Relaxed crystal structures

SrCd2O3 (Immm), relaxed in r2SCAN:
{"group": "Immm", "cell": {"a": 3.397, "b": 4.572, "c": 11.534}, "sites": [["Sr", "2a", 0, 0, 0], ["Cd", "4i", 0, 0, 0.3131], ["O", "2c", 0.5, 0.5, 0], ["O", "4j", 0.5, 0, 0.1784]]}

BaHg2O3 (Immm), relaxed in r2SCAN:
{"group": "Immm", "cell": {"a": 3.61, "b": 4.626, "c": 12.135}, "sites": [["Ba", "2a", 0, 0, 0], ["Hg", "4i", 0, 0, 0.3149], ["O", "2c", 0.5, 0.5, 0], ["O", "4j", 0.5, 0, 0.1822]]}

BaCd2O3 (Immm), relaxed in r2SCAN:
{"group": "Immm", "cell": {"a": 3.585, "b": 4.602, "c": 11.661}, "sites": [["Ba", "2a", 0, 0, 0], ["Cd", "4i", 0, 0, 0.3124], ["O", "2c", 0.5, 0.5, 0], ["O", "4j", 0.5, 0, 0.1904]]}

BaCd2O3 (Imm2), relaxed in r2SCAN:
{"group": "Imm2", "cell": {"a": 4.621, "b": 11.568, "c": 3.6}, "sites": [["Ba", "2a", 0, 0, 0], ["Cd", "4d", 0, 0.3129, -0.0056], ["O", "2b", 0, 0.5, 0.0849], ["O", "4d", 0, 0.1908, 0.493]]}
